Relaxed structures from a DFT study of a Ge dangling bond (backed by two Ge and one O) near the interface of GeO2 on Ge(001)

They can include metastable forms and reference structures, such as a clean host or a free molecule. Learned potentials proposed many of the starting structures, and made any amorphous part.

A reaction's end (FGe124H7O63), relaxed in HSE06:
195
Lattice="11.3532 0 0 0 11.3532 0 0.4811 -0.3806 28.5721" pbc="T T T"
O 5.003 4.837 0.137
H 4.324 9.29 0.071
O 5.807 0.551 0.58
O 8.57 8.235 0.814
O 3.152 2.828 0.852
H 11.156 5.431 1.039
Ge 7.207 1.357 1.326
Ge 2.023 7.427 1.297
Ge 9.757 9.473 1.321
Ge 1.961 1.65 1.448
Ge 4.272 4.026 1.527
Ge 10.183 4.363 1.538
Ge 3.85 9.164 1.502
Ge 7.446 7.111 1.663
Ge 0.184 8.389 2.66
Ge 3.037 11.175 2.713
Ge 8.597 11.184 2.661
Ge 0.17 2.744 2.761
Ge 5.904 2.777 2.835
Ge 2.934 5.63 2.757
Ge 5.726 8.348 2.865
Ge 8.732 5.59 3.029
Ge 10.062 1.257 4.093
Ge 4.476 1.248 4.161
Ge 1.541 4.192 4.198
Ge 1.509 9.872 4.15
Ge 7.176 9.854 4.176
Ge 7.249 4.16 4.316
Ge 4.385 6.902 4.283
Ge 10.206 7.041 4.268
Ge 3.011 2.718 5.533
Ge 8.698 2.683 5.6
Ge 2.947 8.418 5.579
Ge 8.666 8.451 5.569
Ge 0.1 11.247 5.592
Ge 5.803 5.536 5.712
Ge 0.188 5.578 5.685
Ge 5.841 11.249 5.66
Ge 1.557 1.327 6.964
Ge 10.088 4.133 7.028
Ge 7.26 7.02 7.006
Ge 4.387 9.815 7.015
Ge 10.054 9.839 7.043
Ge 7.274 1.304 7.056
Ge 4.387 4.09 7.064
Ge 1.594 7.001 7.071
Ge 2.963 -0.096 8.391
Ge 0.168 2.726 8.432
Ge 8.654 5.575 8.406
Ge 5.827 8.41 8.434
Ge 11.483 8.405 8.445
Ge 8.664 -0.106 8.487
Ge 5.836 2.701 8.466
Ge 2.998 5.555 8.469
Ge 4.375 1.289 9.847
Ge 7.249 4.172 9.837
Ge 1.575 9.831 9.825
Ge 10.109 1.317 9.871
Ge 1.567 4.136 9.878
Ge 4.434 6.976 9.865
Ge 10.056 6.973 9.854
Ge 7.222 9.826 9.884
Ge 8.692 2.784 11.239
Ge 3.004 8.422 11.239
Ge 5.757 -0.13 11.278
Ge 11.534 -0.124 11.26
Ge 3 2.72 11.294
Ge 5.824 5.541 11.286
Ge 11.484 5.56 11.262
Ge 8.641 8.389 11.284
Ge 7.174 1.397 12.557
Ge 1.573 7 12.622
Ge 1.605 1.26 12.703
Ge 4.399 4.15 12.738
Ge 10.109 4.15 12.726
Ge 7.212 6.964 12.705
Ge 10.111 9.811 12.655
Ge 4.37 9.798 12.754
Ge 8.604 -0.037 13.852
Ge 5.828 2.716 14.136
Ge 11.572 2.692 14.095
Ge 2.934 5.599 14.091
Ge 8.674 5.597 14.106
Ge 11.562 8.386 14.092
Ge 2.979 -0.133 14.219
Ge 5.755 8.33 14.157
Ge 10.026 1.255 15.338
Ge 7.3 9.852 15.275
Ge 1.625 4.122 15.537
Ge 7.252 4.189 15.513
Ge 10.153 6.966 15.509
Ge 4.477 1.234 15.61
Ge 4.232 6.991 15.655
Ge 1.518 9.804 15.671
Ge 9.153 8.945 16.532
Ge 10.857 10.782 16.689
Ge 8.898 2.879 16.752
Ge 6.031 -0.208 16.85
Ge 3.352 2.991 16.919
Ge 11.294 5.276 16.866
Ge 5.636 5.407 16.882
Ge 2.954 8.513 17.235
O 10.048 4.097 17.256
O 4.8 3.917 17.377
H 6.917 0.667 17.734
F 2.825 5.43 18.112
O 8.393 8.817 18.139
H 0.37 5.743 18.236
O 6.356 6.389 18.183
O 10.816 0.181 18.308
O 8.447 2.157 18.31
O 2.56 2.438 18.399
H 2.454 6.274 18.443
Ge 4.738 9.758 18.373
O 2.055 7.617 18.625
O 4.01 11.089 19.269
O 10.671 7.604 19.392
O 6.885 3.984 19.624
O 5.487 8.708 19.59
Ge 6.352 7.202 19.728
Ge 9.158 8.467 19.658
Ge 8.328 3.007 19.82
O 1.069 9.853 19.806
Ge 0.919 8.131 19.887
Ge 11.016 10.89 19.901
Ge 2.677 2.947 20.059
O 9.771 3.916 20.129
O 3.993 4.054 20.26
O 7.943 7.503 20.427
O 1.243 3.796 20.535
O 9.636 9.949 20.459
Ge 5.604 4.404 20.744
Ge 4.013 0.232 20.926
O 11.403 0.841 20.949
O 5.649 6.136 20.935
O 2.878 1.536 21.063
O 8.091 1.904 21.151
O 5.629 0.734 21.348
Ge 11.045 3.902 21.309
O 1.25 7.642 21.518
O 3.56 10.226 21.902
O 10.931 5.462 22.031
Ge 6.638 1.917 22.12
O 5.978 3.535 22.211
O 10.752 2.809 22.63
O 5.704 8.393 22.596
Ge 11.246 1.142 22.663
Ge 0.434 6.744 22.793
Ge 4.457 9.489 23.192
O 10.097 0.016 23.269
O 3.428 2.869 23.633
O 10.447 7.543 23.625
O 1.314 1.008 23.666
O 7.035 1.513 23.749
O 7.715 6.406 23.722
Ge 6.129 7.16 23.784
O 1.723 6.27 23.872
H 3.946 3.569 24.041
O 4.682 6.14 23.982
O 3.263 8.623 24.121
O 5.078 10.813 24.143
Ge 2.127 2.241 24.598
Ge 9.245 6.71 24.617
Ge 3.198 6.937 24.558
O 7.962 10.364 24.635
Ge 6.599 0.098 24.656
Ge 9.558 -0.278 24.91
O 1.022 3.539 24.935
O 10.069 5.246 25.107
O 6.054 8.219 25.182
O 10.5 9.784 25.58
H 9.539 0.973 25.762
O 2.824 1.498 26.011
Ge 11.246 4.304 25.997
O 8.739 7.613 26.037
O 6.435 0.66 26.3
O 3.075 6.695 26.284
Ge 7.103 8.002 26.541
O 1.709 10.195 26.497
O 10.373 3.015 26.803
O 0.478 7.742 26.947
Ge 11.542 9.451 26.909
Ge 2.671 0.153 27.086
O 0.844 5.116 27.226
O 6.404 6.599 27.291
Ge 1.741 6.622 27.44
O 6.901 9.443 27.502
O 4.209 10.775 27.471
Ge 5.945 10.927 27.561
O 8.108 4.335 27.682
Ge 9.356 3.223 28.224
Ge 6.944 5.406 28.449
O 10.82 9.914 28.434
O 1.794 0.663 28.504
O 8.621 1.654 28.555

A reaction's end (FGe124H7O63), relaxed in HSE06:
195
Lattice="11.3532 0 0 0 11.3532 0 0.4811 -0.3806 28.5721" pbc="T T T"
O 5.004 4.84 0.146
H 4.324 9.305 0.072
O 5.804 0.547 0.57
O 8.578 8.238 0.819
O 3.155 2.826 0.859
H 11.16 5.427 1.035
Ge 7.203 1.351 1.319
Ge 2.027 7.425 1.287
Ge 9.763 9.474 1.333
Ge 1.964 1.647 1.458
Ge 4.275 4.025 1.532
Ge 10.186 4.36 1.536
Ge 3.853 9.166 1.503
Ge 7.452 7.112 1.661
Ge 0.192 8.386 2.664
Ge 3.042 11.174 2.723
Ge 8.597 11.184 2.664
Ge 0.173 2.745 2.766
Ge 5.909 2.773 2.837
Ge 2.937 5.632 2.757
Ge 5.731 8.348 2.864
Ge 8.738 5.59 3.029
Ge 10.065 1.256 4.096
Ge 4.483 1.248 4.169
Ge 1.547 4.192 4.2
Ge 1.515 9.868 4.158
Ge 7.181 9.852 4.18
Ge 7.256 4.158 4.318
Ge 4.391 6.903 4.283
Ge 10.213 7.038 4.274
Ge 3.016 2.72 5.538
Ge 8.705 2.681 5.604
Ge 2.957 8.416 5.584
Ge 8.673 8.451 5.573
Ge 0.104 11.246 5.596
Ge 5.808 5.536 5.713
Ge 0.198 5.576 5.692
Ge 5.849 11.247 5.667
Ge 1.564 1.325 6.969
Ge 10.1 4.126 7.032
Ge 7.266 7.018 7.01
Ge 4.396 9.813 7.021
Ge 10.061 9.838 7.05
Ge 7.283 1.302 7.063
Ge 4.392 4.094 7.071
Ge 1.605 6.998 7.077
Ge 2.972 -0.098 8.394
Ge 0.177 2.722 8.444
Ge 8.667 5.572 8.403
Ge 5.837 8.41 8.443
Ge 11.493 8.402 8.448
Ge 8.674 -0.106 8.499
Ge 5.843 2.704 8.466
Ge 3.007 5.558 8.485
Ge 4.385 1.291 9.846
Ge 7.264 4.17 9.834
Ge 1.585 9.828 9.827
Ge 10.122 1.312 9.889
Ge 1.574 4.134 9.893
Ge 4.447 6.981 9.883
Ge 10.068 6.966 9.853
Ge 7.233 9.825 9.896
Ge 8.698 2.786 11.248
Ge 0.196 -0.138 11.273
Ge 5.766 -0.119 11.282
Ge 3.012 2.715 11.301
Ge 5.854 5.542 11.287
Ge 11.485 5.558 11.278
Ge 3.012 8.433 11.257
Ge 8.659 8.379 11.285
Ge 7.189 1.396 12.572
Ge 1.578 7.001 12.631
Ge 1.619 1.253 12.711
Ge 4.432 4.146 12.725
Ge 10.102 4.154 12.747
Ge 7.236 6.965 12.719
Ge 10.132 9.782 12.667
Ge 4.376 9.83 12.765
Ge 8.618 -0.063 13.841
Ge 11.556 2.668 14.086
Ge 2.982 5.608 14.058
Ge 5.776 8.355 14.134
Ge 11.58 8.371 14.133
Ge 5.846 2.725 14.157
Ge 8.678 5.6 14.161
Ge 2.988 -0.112 14.263
Ge 10.027 1.214 15.335
Ge 7.309 9.857 15.28
Ge 1.687 4.085 15.452
Ge 7.247 4.191 15.575
Ge 4.256 7.032 15.607
Ge 10.151 6.981 15.589
Ge 4.515 1.255 15.659
Ge 1.551 9.787 15.705
Ge 9.154 8.979 16.571
Ge 8.905 2.832 16.746
Ge 10.893 10.777 16.716
Ge 11.351 5.185 16.791
Ge 3.333 3.012 16.946
Ge 5.606 5.474 16.889
Ge 6.046 11.126 16.883
O 10.245 3.886 17.145
Ge 2.962 8.447 17.257
O 4.512 4.219 17.497
H 6.948 0.634 17.763
H 8.498 5.941 18.116
O 6.25 6.49 18.196
O 8.362 8.888 18.161
O 10.847 0.162 18.336
O 8.431 2.158 18.313
O 2.499 2.503 18.417
F 0.609 5.404 18.398
Ge 4.719 9.745 18.381
H 9.103 5.712 18.485
O 2.112 7.51 18.542
O 3.989 -0.247 19.239
O 10.644 7.608 19.26
O 6.822 3.966 19.589
Ge 0.939 8 19.749
Ge 9.166 8.476 19.651
O 5.486 8.77 19.65
O 1.106 9.74 19.721
Ge 8.284 3.013 19.817
Ge 6.332 7.253 19.771
Ge 11.097 10.811 19.906
Ge 2.653 2.976 20.09
O 9.737 3.911 20.116
O 3.923 4.154 20.243
O 7.941 7.532 20.435
O 9.692 9.921 20.483
O 1.231 3.746 20.684
Ge 5.556 4.421 20.724
Ge 4.02 0.225 20.904
O 11.537 0.737 20.966
O 5.67 6.145 20.961
O 2.952 1.573 21.073
O 8.059 1.917 21.147
O 5.647 0.682 21.338
Ge 10.987 3.867 21.33
O 1.191 7.529 21.41
O 3.543 10.23 21.884
Ge 6.601 1.911 22.108
O 10.841 5.396 22.109
O 5.909 3.515 22.172
O 10.655 2.714 22.591
O 5.687 8.4 22.585
Ge 11.269 1.09 22.652
Ge 0.394 6.717 22.744
Ge 4.439 9.497 23.177
O 10.145 -0.066 23.256
O 10.427 7.542 23.595
O 1.328 1.022 23.673
O 6.998 1.53 23.742
O 3.431 2.893 23.664
O 7.689 6.401 23.702
O 1.691 6.283 23.836
Ge 6.103 7.156 23.765
O 4.651 6.141 23.953
H 3.93 3.61 24.066
O 3.239 8.63 24.097
O 5.058 10.813 24.141
Ge 3.165 6.942 24.523
Ge 6.581 0.106 24.643
Ge 2.115 2.267 24.605
Ge 9.224 6.713 24.589
O 7.944 10.374 24.602
Ge 9.548 -0.289 24.885
O 0.983 3.554 24.901
O 10.031 5.253 25.117
O 6.023 8.205 25.171
O 10.445 9.777 25.623
H 9.53 0.988 25.7
O 2.791 1.542 26.041
Ge 11.224 4.316 25.984
O 8.713 7.614 26.01
O 6.428 0.661 26.291
O 3.051 6.698 26.251
Ge 7.082 7.998 26.522
O 1.678 10.232 26.475
O 10.37 3.018 26.801
Ge 11.531 9.467 26.919
O 0.475 7.76 26.963
Ge 2.655 0.171 27.086
O 0.831 5.125 27.21
O 6.396 6.599 27.294
Ge 1.735 6.626 27.423
O 6.88 9.44 27.483
O 4.194 10.786 27.46
Ge 5.932 10.928 27.549
O 8.105 4.332 27.688
Ge 9.356 3.22 28.222
Ge 6.944 5.409 28.449
O 1.791 0.654 28.522
O 10.837 9.926 28.459
O 8.623 1.65 28.555

A reaction's end (FGe124H5O63), relaxed in HSE06:
193
Lattice="11.3532 0 0 0 11.3532 0 0.4811 -0.3806 28.5721" pbc="T T T"
H 4.327 9.308 0.078
O 5.003 4.847 0.152
O 5.807 0.544 0.571
O 8.58 8.243 0.824
O 3.154 2.831 0.864
H 11.16 5.431 1.039
Ge 7.203 1.352 1.323
Ge 2.029 7.427 1.293
Ge 9.766 9.477 1.34
Ge 1.965 1.652 1.463
Ge 4.275 4.03 1.538
Ge 10.186 4.364 1.541
Ge 3.853 9.171 1.508
Ge 7.452 7.117 1.665
Ge 0.194 8.388 2.67
Ge 3.042 11.179 2.728
Ge 8.598 11.189 2.67
Ge 0.173 2.75 2.771
Ge 5.909 2.776 2.84
Ge 2.937 5.637 2.765
Ge 5.731 8.354 2.869
Ge 8.737 5.595 3.034
Ge 10.064 1.264 4.101
Ge 4.481 1.254 4.174
Ge 1.544 4.199 4.207
Ge 1.514 9.874 4.162
Ge 7.179 9.859 4.185
Ge 7.253 4.164 4.32
Ge 4.39 6.91 4.288
Ge 10.212 7.044 4.279
Ge 3.014 2.727 5.544
Ge 8.702 2.69 5.609
Ge 2.955 8.424 5.589
Ge 8.671 8.459 5.578
Ge 0.103 11.254 5.6
Ge 5.807 5.543 5.717
Ge 0.195 5.583 5.698
Ge 5.847 11.255 5.673
Ge 1.56 1.334 6.974
Ge 10.092 4.139 7.039
Ge 7.263 7.027 7.015
Ge 4.393 9.822 7.026
Ge 7.28 1.312 7.067
Ge 4.388 4.104 7.075
Ge 1.602 7.008 7.082
Ge 10.058 9.848 7.054
Ge 2.969 -0.088 8.4
Ge 0.171 2.733 8.444
Ge 8.661 5.586 8.415
Ge 5.833 8.418 8.447
Ge 8.67 -0.097 8.503
Ge 5.841 2.715 8.47
Ge 3.004 5.568 8.49
Ge 11.49 8.413 8.453
Ge 4.383 1.303 9.849
Ge 7.253 4.185 9.843
Ge 1.58 9.839 9.834
Ge 10.115 1.327 9.891
Ge 1.564 4.146 9.892
Ge 4.442 6.994 9.89
Ge 10.065 6.984 9.863
Ge 7.229 9.833 9.899
Ge 0.189 -0.122 11.274
Ge 5.764 -0.112 11.282
Ge 3.002 2.728 11.296
Ge 8.691 2.802 11.251
Ge 5.842 5.556 11.302
Ge 11.483 5.573 11.282
Ge 3.007 8.444 11.264
Ge 8.655 8.398 11.298
Ge 7.183 1.408 12.568
Ge 1.571 7.015 12.642
Ge 1.618 1.264 12.709
Ge 4.399 4.163 12.73
Ge 10.092 4.175 12.748
Ge 7.237 6.975 12.729
Ge 10.121 9.815 12.677
Ge 4.373 9.842 12.769
Ge 8.621 -0.019 13.866
Ge 5.814 2.726 14.131
Ge 11.557 2.689 14.073
Ge 2.955 5.619 14.09
Ge 5.776 8.371 14.137
Ge 11.572 8.398 14.129
Ge 8.674 5.61 14.18
Ge 2.981 -0.1 14.265
Ge 7.301 9.887 15.281
Ge 10.053 1.256 15.361
Ge 1.641 4.095 15.488
Ge 7.217 4.168 15.541
Ge 4.267 7.041 15.614
Ge 10.153 7.017 15.592
Ge 4.499 1.274 15.659
Ge 1.547 9.799 15.706
Ge 9.145 9.009 16.569
Ge 10.896 10.794 16.727
Ge 8.882 2.865 16.751
Ge 11.307 5.223 16.831
Ge 6.029 -0.208 16.884
Ge 5.624 5.467 16.873
Ge 3.321 3.032 16.956
O 9.973 4.164 17.206
Ge 2.961 8.447 17.247
O 4.495 4.246 17.499
H 6.925 0.652 17.772
O 6.392 6.417 18.163
O 8.366 8.909 18.164
O 8.458 2.139 18.308
O 10.86 0.157 18.357
O 2.502 2.496 18.427
F 0.635 5.354 18.42
Ge 4.723 9.732 18.371
O 2.112 7.476 18.508
O 10.648 7.576 19.199
O 4.003 11.082 19.253
O 6.831 3.928 19.577
Ge 9.185 8.452 19.632
O 5.508 8.717 19.597
Ge 6.374 7.211 19.723
Ge 0.938 7.959 19.716
O 1.12 9.699 19.691
Ge 8.303 2.993 19.814
Ge 11.123 10.778 19.912
Ge 2.661 2.96 20.102
O 9.752 3.89 20.124
O 3.935 4.132 20.248
O 7.975 7.483 20.404
O 9.728 9.873 20.493
O 1.242 3.727 20.707
Ge 5.572 4.4 20.712
Ge 4.033 0.209 20.915
O 5.683 6.127 20.919
O 11.578 0.689 20.983
O 2.964 1.557 21.08
O 8.072 1.892 21.141
O 5.659 0.666 21.348
Ge 10.992 3.843 21.344
O 1.173 7.492 21.38
O 3.552 10.215 21.892
Ge 6.618 1.899 22.106
O 10.841 5.363 22.138
O 5.931 3.505 22.166
O 10.661 2.677 22.593
O 5.693 8.387 22.583
Ge 11.29 1.059 22.661
Ge 0.396 6.698 22.737
Ge 4.45 9.485 23.185
O 10.166 -0.098 23.262
O 10.435 7.531 23.591
O 1.343 1.009 23.69
O 7.013 1.522 23.742
O 3.437 2.892 23.667
O 7.696 6.392 23.7
O 1.701 6.277 23.823
Ge 6.11 7.145 23.765
O 4.658 6.13 23.951
H 3.934 3.611 24.067
O 3.249 8.62 24.107
O 5.068 10.805 24.145
Ge 3.172 6.93 24.522
Ge 6.59 0.101 24.645
Ge 2.124 2.265 24.613
Ge 9.23 6.705 24.588
O 7.951 10.365 24.606
Ge 9.557 -0.301 24.889
O 0.986 3.549 24.904
O 10.034 5.247 25.125
O 6.028 8.197 25.169
O 10.444 9.767 25.639
H 9.541 0.983 25.692
Ge 11.228 4.31 25.989
O 8.717 7.607 26.007
O 2.801 1.549 26.052
O 3.055 6.68 26.249
O 6.435 0.659 26.292
Ge 7.087 7.995 26.521
O 1.679 10.241 26.475
O 10.373 3.014 26.808
Ge 11.54 9.466 26.928
O 0.488 7.759 26.968
Ge 2.661 0.173 27.091
O 0.832 5.121 27.216
O 6.399 6.599 27.295
Ge 1.742 6.619 27.427
O 6.884 9.437 27.482
O 4.199 10.784 27.46
Ge 5.937 10.926 27.549
O 8.104 4.331 27.694
Ge 9.357 3.22 28.228
O 1.796 0.653 28.528
Ge 6.946 5.411 28.453
O 10.849 9.925 28.469
O 8.625 1.651 28.561
